Relaxed structures from a DFT study of these cases:
- atomic H on the Rh(110) surface; 1.6 H atoms/nm²
- subsurface interstitial H under the Rh(110) surface; 1.6 H atoms/nm²
- inward diffusion of H at the Rh(110) surface; 1.6 H atoms/nm²
- outward diffusion of H at the Rh(110) surface; 1.6 H atoms/nm²
- the transition state for diffusion of H into the Rh(110) surface; 1.6 H atoms/nm²

They can include metastable forms, forms that only their symmetry keeps from distorting, and reference structures, such as a clean host or a free molecule. Many lattices were held, and may come from another functional. Learned potentials proposed many of the starting structures, and made any amorphous part.

A slab (1 H and 48 Rh atoms), relaxed in rev-vdW-DF2 with the first 12 atoms held:
49
Lattice="8.0755 0 0 -2.6918 7.6136 0 0 0 22.9" pbc="T T F"
Rh 5.832 0.634 5.5
Rh 1.346 1.903 5.5
Rh 4.935 3.172 5.5
Rh 0.449 4.441 5.5
Rh 4.038 5.71 5.5
Rh -0.449 6.979 5.5
Rh 0 0 6.846
Rh 3.589 1.269 6.846
Rh -0.897 2.538 6.846
Rh 2.692 3.807 6.846
Rh -1.794 5.076 6.846
Rh 1.794 6.345 6.846
Rh 5.835 0.634 8.136
Rh 1.345 1.903 8.136
Rh 4.936 3.173 8.136
Rh 0.448 4.44 8.136
Rh 4.039 5.71 8.136
Rh -0.451 6.979 8.136
Rh 0 0 9.538
Rh 3.59 1.27 9.534
Rh 7.177 2.537 9.536
Rh 2.692 3.807 9.534
Rh -1.793 5.076 9.536
Rh 1.794 6.343 9.534
Rh 5.83 0.634 10.816
Rh 1.345 1.903 10.814
Rh 4.936 3.173 10.813
Rh 0.448 4.44 10.813
Rh 4.039 5.711 10.814
Rh -0.446 6.98 10.817
Rh 0 0 12.179
Rh 3.592 1.267 12.178
Rh 7.177 2.537 12.178
Rh 2.692 3.807 12.171
Rh -1.793 5.077 12.178
Rh 1.792 6.347 12.178
Rh 5.831 0.633 13.556
Rh 1.345 1.902 13.556
Rh 4.939 3.175 13.556
Rh 0.444 4.439 13.556
Rh 4.039 5.712 13.555
Rh -0.448 6.981 13.557
Rh 0 0 14.767
Rh 3.574 1.311 14.809
Rh 7.177 2.535 14.767
Rh 2.691 3.807 14.758
Rh -1.794 5.078 14.767
Rh 1.809 6.302 14.808
H 1.33 7.609 15.864

A slab (1 H and 48 Rh atoms), relaxed in rev-vdW-DF2 with the first 12 atoms held:
49
Lattice="8.0755 0 0 -2.6918 7.6136 0 0 0 22.9" pbc="T T F"
Rh 5.832 0.634 5.5
Rh 1.346 1.903 5.5
Rh 4.935 3.172 5.5
Rh 0.449 4.441 5.5
Rh 4.038 5.71 5.5
Rh -0.449 6.979 5.5
Rh 0 0 6.846
Rh 3.589 1.269 6.846
Rh -0.897 2.538 6.846
Rh 2.692 3.807 6.846
Rh -1.794 5.076 6.846
Rh 1.794 6.345 6.846
Rh 5.833 0.634 8.135
Rh 1.346 1.903 8.137
Rh 4.935 3.173 8.136
Rh 0.449 4.44 8.136
Rh 4.037 5.71 8.137
Rh -0.45 6.979 8.135
Rh 0.003 0 9.537
Rh 3.588 1.267 9.537
Rh -0.897 2.537 9.535
Rh 2.692 3.806 9.534
Rh -1.793 5.077 9.536
Rh 1.794 6.345 9.535
Rh 5.831 0.634 10.811
Rh 1.345 1.903 10.816
Rh 4.935 3.172 10.812
Rh 0.45 4.442 10.814
Rh 4.038 5.71 10.814
Rh -0.445 6.98 10.825
Rh 0 0.002 12.177
Rh 3.59 1.269 12.185
Rh 7.178 2.537 12.174
Rh 2.691 3.806 12.173
Rh -1.784 5.078 12.17
Rh 1.793 6.344 12.182
Rh 4.939 3.179 13.546
Rh 4.045 5.71 13.546
Rh 5.827 0.632 13.553
Rh 1.337 1.905 13.562
Rh 0.441 4.433 13.563
Rh -0.467 6.974 13.585
Rh 8.049 0.002 14.772
Rh 3.599 1.313 14.786
Rh 7.168 2.531 14.766
Rh 2.695 3.808 14.757
Rh 6.26 5.058 14.767
Rh 1.829 6.314 14.787
H 0.356 7.261 15.311

A slab (1 H and 48 Rh atoms), relaxed in rev-vdW-DF2 with the first 12 atoms held:
49
Lattice="8.0755 0 0 -2.6918 7.6136 0 0 0 22.9" pbc="T T F"
Rh 5.832 0.634 5.5
Rh 1.346 1.903 5.5
Rh 4.935 3.172 5.5
Rh 0.449 4.441 5.5
Rh 4.038 5.71 5.5
Rh -0.449 6.979 5.5
Rh 0 0 6.846
Rh 3.589 1.269 6.846
Rh -0.897 2.538 6.846
Rh 2.692 3.807 6.846
Rh -1.794 5.076 6.846
Rh 1.794 6.345 6.846
Rh 5.833 0.634 8.136
Rh 1.346 1.904 8.139
Rh 4.934 3.173 8.136
Rh 0.448 4.441 8.137
Rh 4.038 5.71 8.135
Rh -0.448 6.979 8.137
Rh 0.001 0.001 9.537
Rh 3.591 1.271 9.537
Rh 7.177 2.536 9.537
Rh 2.691 3.806 9.537
Rh -1.795 5.076 9.534
Rh 1.795 6.344 9.534
Rh 5.83 0.633 10.818
Rh 1.346 1.904 10.817
Rh 4.938 3.174 10.818
Rh 0.445 4.441 10.812
Rh 4.038 5.71 10.81
Rh -0.446 6.979 10.812
Rh 0.002 0.001 12.175
Rh 3.589 1.268 12.182
Rh -0.897 2.539 12.182
Rh 2.69 3.806 12.175
Rh 6.28 5.074 12.173
Rh 1.796 6.346 12.173
Rh 5.84 0.613 13.558
Rh 1.346 1.903 13.565
Rh 4.927 3.193 13.558
Rh 0.445 4.438 13.559
Rh 4.038 5.71 13.566
Rh -0.445 6.982 13.559
Rh 3.593 1.273 14.786
Rh 7.175 2.533 14.785
Rh 2.671 3.814 14.764
Rh -1.785 5.094 14.763
Rh 1.785 6.327 14.763
Rh -2.672 7.607 14.763
H 5.381 1.91 15.046

A slab (1 H and 48 Rh atoms), relaxed in rev-vdW-DF2 with the first 12 atoms held:
49
Lattice="8.0755 0 0 -2.6918 7.6136 0 0 0 22.9" pbc="T T F"
Rh 5.832 0.634 5.5
Rh 1.346 1.903 5.5
Rh 4.935 3.172 5.5
Rh 0.449 4.441 5.5
Rh 4.038 5.71 5.5
Rh -0.449 6.979 5.5
Rh 0 0 6.846
Rh 3.589 1.269 6.846
Rh -0.897 2.538 6.846
Rh 2.692 3.807 6.846
Rh -1.794 5.076 6.846
Rh 1.794 6.345 6.846
Rh 5.832 0.636 8.136
Rh 1.346 1.903 8.138
Rh 4.936 3.173 8.133
Rh 0.448 4.441 8.14
Rh 4.039 5.709 8.136
Rh -0.45 6.979 8.119
Rh 8.071 0.002 9.533
Rh 3.593 1.277 9.535
Rh -0.896 2.538 9.539
Rh 2.691 3.807 9.536
Rh 6.274 5.07 9.536
Rh 1.803 6.341 9.536
Rh 5.822 0.635 10.813
Rh 1.348 1.907 10.82
Rh 4.929 3.165 10.815
Rh 0.454 4.44 10.82
Rh 4.032 5.71 10.816
Rh -0.414 6.99 10.759
Rh 8.022 0.036 12.185
Rh 3.582 1.269 12.198
Rh -0.888 2.541 12.188
Rh 2.684 3.805 12.188
Rh 6.268 5.019 12.186
Rh 1.795 6.341 12.196
H -1.222 6.714 12.315
Rh 5.824 0.639 13.563
Rh 1.35 1.905 13.594
Rh 4.936 3.17 13.555
Rh 0.453 4.442 13.596
Rh 4.047 5.709 13.562
Rh -0.404 6.994 13.832
Rh 8.043 0 14.801
Rh 3.622 1.314 14.811
Rh 7.164 2.532 14.781
Rh 2.715 3.816 14.78
Rh 6.257 5.054 14.803
Rh 1.854 6.334 14.802

A slab (1 H and 48 Rh atoms), relaxed in rev-vdW-DF2 with the first 12 atoms held:
49
Lattice="8.0755 0 0 -2.6918 7.6136 0 0 0 22.9" pbc="T T F"
Rh 5.832 0.634 5.5
Rh 1.346 1.903 5.5
Rh 4.935 3.172 5.5
Rh 0.449 4.441 5.5
Rh 4.038 5.71 5.5
Rh -0.449 6.979 5.5
Rh 0 0 6.846
Rh 3.589 1.269 6.846
Rh -0.897 2.538 6.846
Rh 2.692 3.807 6.846
Rh -1.794 5.076 6.846
Rh 1.794 6.345 6.846
Rh 5.832 0.635 8.133
Rh 1.346 1.904 8.136
Rh 4.935 3.172 8.133
Rh 0.449 4.443 8.135
Rh 4.038 5.71 8.137
Rh -0.449 6.978 8.135
Rh 0.002 0 9.537
Rh 3.584 1.267 9.53
Rh -0.892 2.54 9.53
Rh 2.69 3.807 9.537
Rh -1.793 5.077 9.538
Rh 1.793 6.344 9.538
Rh 5.84 0.612 10.8
Rh 1.346 1.903 10.814
Rh 4.927 3.194 10.8
Rh 0.449 4.443 10.814
Rh 4.038 5.71 10.818
Rh -0.449 6.977 10.814
Rh 3.555 1.258 12.188
H 5.386 1.899 12.227
Rh -0.863 2.549 12.188
Rh 2.686 3.813 12.186
Rh -1.794 5.083 12.187
Rh 1.794 6.337 12.187
Rh -2.685 7.608 12.186
Rh 5.84 0.615 13.631
Rh 1.346 1.903 13.569
Rh 4.928 3.192 13.631
Rh 0.447 4.444 13.568
Rh 4.038 5.71 13.577
Rh -0.447 6.977 13.568
Rh 0.015 0.001 14.78
Rh 3.57 1.262 14.796
Rh -0.878 2.545 14.797
Rh 2.677 3.806 14.78
Rh -1.784 5.085 14.782
Rh 1.784 6.336 14.782

A slab (1 H and 48 Rh atoms), relaxed in rev-vdW-DF2 with the first 12 atoms held:
49
Lattice="8.0755 0 0 -2.6918 7.6136 0 0 0 22.9" pbc="T T F"
Rh 5.832 0.634 5.5
Rh 1.346 1.903 5.5
Rh 4.935 3.172 5.5
Rh 0.449 4.441 5.5
Rh 4.038 5.71 5.5
Rh -0.449 6.979 5.5
Rh 0 0 6.846
Rh 3.589 1.269 6.846
Rh -0.897 2.538 6.846
Rh 2.692 3.807 6.846
Rh -1.794 5.076 6.846
Rh 1.794 6.345 6.846
Rh 5.827 0.636 8.136
Rh 1.347 1.912 8.135
Rh 4.935 3.172 8.14
Rh 0.447 4.441 8.139
Rh 4.034 5.706 8.136
Rh -0.439 6.974 8.136
Rh 0.046 0.015 9.476
Rh 3.57 1.271 9.536
Rh -0.896 2.544 9.544
Rh 2.68 3.794 9.535
Rh -1.79 5.073 9.544
Rh 1.791 6.343 9.541
Rh 5.758 0.688 10.824
Rh 1.344 1.909 10.831
Rh 4.935 3.172 10.824
Rh 0.448 4.442 10.827
Rh 4.013 5.622 10.826
Rh -0.44 6.974 10.829
H 4.481 7.297 10.905
Rh 3.577 1.269 12.204
Rh -0.892 2.544 12.199
Rh 2.684 3.8 12.204
Rh -1.785 5.074 12.198
Rh 1.794 6.343 12.203
Rh 0.073 0.024 12.294
Rh 5.837 0.634 13.592
Rh 1.357 1.919 13.608
Rh 4.938 3.174 13.575
Rh 0.454 4.442 13.59
Rh 4.043 5.712 13.59
Rh -0.428 6.974 13.604
Rh 3.604 1.275 14.791
Rh 7.175 2.542 14.79
Rh 2.708 3.814 14.795
Rh -1.791 5.072 14.788
Rh 1.809 6.348 14.797
Rh -2.691 7.612 14.832

A slab (1 H and 48 Rh atoms), relaxed in rev-vdW-DF2 with the first 12 atoms held:
49
Lattice="8.0755 0 0 -2.6918 7.6136 0 0 0 22.9" pbc="T T F"
Rh 5.832 0.634 5.5
Rh 1.346 1.903 5.5
Rh 4.935 3.172 5.5
Rh 0.449 4.441 5.5
Rh 4.038 5.71 5.5
Rh -0.449 6.979 5.5
Rh 0 0 6.846
Rh 3.589 1.269 6.846
Rh -0.897 2.538 6.846
Rh 2.692 3.807 6.846
Rh -1.794 5.076 6.846
Rh 1.794 6.345 6.846
Rh 5.831 0.635 8.136
Rh 1.346 1.903 8.137
Rh 4.935 3.172 8.135
Rh 0.449 4.441 8.137
Rh 4.039 5.71 8.136
Rh -0.449 6.979 8.139
Rh 3.589 1.268 9.537
Rh -0.898 2.539 9.533
Rh 2.692 3.806 9.533
Rh -1.794 5.077 9.537
Rh 1.796 6.347 9.536
Rh 5.382 7.612 9.537
Rh 5.835 0.636 10.817
Rh 1.343 1.904 10.812
Rh 4.935 3.172 10.81
Rh 0.451 4.441 10.812
Rh 4.035 5.709 10.817
Rh -0.449 6.979 10.817
Rh 0.001 0.002 12.182
Rh 3.587 1.268 12.175
Rh 7.178 2.537 12.172
Rh 2.693 3.809 12.173
Rh -1.792 5.077 12.175
Rh 1.794 6.343 12.18
Rh 5.824 0.655 13.556
Rh 1.343 1.901 13.561
Rh 4.935 3.173 13.563
Rh 0.452 4.444 13.562
Rh 4.045 5.69 13.555
Rh -0.448 6.979 13.566
Rh 3.57 1.277 14.763
Rh -0.89 2.555 14.762
Rh 2.684 3.791 14.762
Rh -1.776 5.069 14.763
Rh 1.8 6.35 14.784
Rh 5.378 7.609 14.785
H 3.594 6.993 15.053

A slab (1 H and 48 Rh atoms), relaxed in rev-vdW-DF2 with the first 12 atoms held:
49
Lattice="8.0755 0 0 -2.6918 7.6136 0 0 0 22.9" pbc="T T F"
Rh 5.832 0.634 5.5
Rh 1.346 1.903 5.5
Rh 4.935 3.172 5.5
Rh 0.449 4.441 5.5
Rh 4.038 5.71 5.5
Rh -0.449 6.979 5.5
Rh 0 0 6.846
Rh 3.589 1.269 6.846
Rh -0.897 2.538 6.846
Rh 2.692 3.807 6.846
Rh -1.794 5.076 6.846
Rh 1.794 6.345 6.846
Rh 5.832 0.634 8.135
Rh 1.347 1.904 8.135
Rh 4.935 3.173 8.136
Rh 0.449 4.442 8.137
Rh 4.038 5.71 8.137
Rh -0.448 6.979 8.136
Rh 0.001 0 9.534
Rh 3.589 1.269 9.535
Rh -0.897 2.538 9.534
Rh 2.691 3.807 9.535
Rh -1.795 5.076 9.533
Rh 1.796 6.345 9.534
Rh 5.831 0.635 10.807
Rh 1.348 1.903 10.806
Rh 4.935 3.173 10.813
Rh 0.449 4.442 10.814
Rh 4.036 5.709 10.814
Rh -0.449 6.979 10.813
Rh 3.59 1.267 12.177
Rh -0.901 2.554 12.173
Rh 2.692 3.809 12.178
Rh -1.795 5.076 12.171
Rh 1.792 6.345 12.178
Rh -2.686 7.597 12.174
Rh 5.809 0.627 13.557
Rh 1.38 1.914 13.555
Rh 4.921 3.172 13.562
Rh 0.456 4.449 13.564
Rh 4.028 5.701 13.561
Rh -0.437 6.98 13.565
H -0.424 1.28 13.772
Rh 3.59 1.268 14.778
Rh 7.143 2.624 14.835
Rh 2.69 3.812 14.774
Rh -1.795 5.077 14.754
Rh 1.797 6.339 14.775
Rh 5.407 7.526 14.834

A slab (1 H and 48 Rh atoms), relaxed in rev-vdW-DF2 with the first 12 atoms held:
49
Lattice="8.0755 0 0 -2.6918 7.6136 0 0 0 22.9" pbc="T T F"
Rh 5.832 0.634 5.5
Rh 1.346 1.903 5.5
Rh 4.935 3.172 5.5
Rh 0.449 4.441 5.5
Rh 4.038 5.71 5.5
Rh -0.449 6.979 5.5
Rh 0 0 6.846
Rh 3.589 1.269 6.846
Rh -0.897 2.538 6.846
Rh 2.692 3.807 6.846
Rh -1.794 5.076 6.846
Rh 1.794 6.345 6.846
Rh 5.832 0.635 8.136
Rh 1.347 1.903 8.136
Rh 4.936 3.172 8.137
Rh 0.448 4.442 8.136
Rh 4.038 5.71 8.136
Rh -0.448 6.98 8.137
Rh 0.001 0.002 9.537
Rh 3.587 1.269 9.537
Rh -0.896 2.538 9.536
Rh 2.69 3.806 9.535
Rh -1.794 5.076 9.534
Rh 1.795 6.345 9.535
Rh 5.835 0.635 10.811
Rh 1.344 1.902 10.823
Rh 4.934 3.172 10.813
Rh 0.447 4.441 10.813
Rh 4.038 5.711 10.81
Rh -0.448 6.979 10.814
Rh 3.59 1.267 12.178
Rh -0.896 2.54 12.183
Rh 2.68 3.804 12.169
Rh -1.795 5.077 12.173
Rh 1.796 6.346 12.176
Rh -2.691 7.612 12.185
Rh 4.928 3.174 13.545
Rh 4.033 5.704 13.545
Rh 5.84 0.638 13.554
Rh 1.366 1.909 13.586
Rh 0.455 4.452 13.562
Rh -0.439 6.976 13.561
Rh 3.618 1.267 14.771
Rh 7.145 2.569 14.786
Rh 2.713 3.825 14.766
Rh 6.275 5.074 14.757
Rh 1.805 6.351 14.767
Rh 5.377 7.569 14.785
H 0.558 1.63 15.29

A slab (1 H and 48 Rh atoms), relaxed in rev-vdW-DF2 with the first 12 atoms held:
49
Lattice="8.0755 0 0 -2.6918 7.6136 0 0 0 22.9" pbc="T T F"
Rh 5.832 0.634 5.5
Rh 1.346 1.903 5.5
Rh 4.935 3.172 5.5
Rh 0.449 4.441 5.5
Rh 4.038 5.71 5.5
Rh -0.449 6.979 5.5
Rh 0 0 6.846
Rh 3.589 1.269 6.846
Rh -0.897 2.538 6.846
Rh 2.692 3.807 6.846
Rh -1.794 5.076 6.846
Rh 1.794 6.345 6.846
Rh 5.827 0.633 8.131
Rh 1.351 1.905 8.131
Rh 4.933 3.172 8.139
Rh 0.45 4.443 8.139
Rh 4.036 5.709 8.138
Rh -0.446 6.979 8.139
Rh 3.59 1.269 9.538
Rh -0.906 2.563 9.516
Rh 2.689 3.809 9.538
Rh -1.795 5.076 9.544
Rh 1.796 6.342 9.539
Rh -2.683 7.59 9.515
Rh 5.797 0.622 10.825
Rh 1.378 1.915 10.824
Rh 4.925 3.178 10.821
Rh 0.451 4.45 10.823
Rh 4.033 5.7 10.822
Rh -0.44 6.975 10.822
H 7.613 1.264 10.902
Rh 3.587 1.27 12.196
Rh -0.908 2.568 12.223
Rh 2.69 3.808 12.195
Rh 6.28 5.076 12.19
Rh 1.792 6.343 12.196
Rh -2.681 7.584 12.221
Rh 5.828 0.633 13.596
Rh 1.347 1.905 13.597
Rh 4.93 3.173 13.58
Rh 0.451 4.444 13.58
Rh 4.033 5.708 13.579
Rh -0.446 6.98 13.581
Rh 3.589 1.269 14.784
Rh 7.175 2.542 14.795
Rh 2.69 3.808 14.786
Rh -1.795 5.076 14.782
Rh 1.796 6.343 14.787
Rh 5.384 7.61 14.795
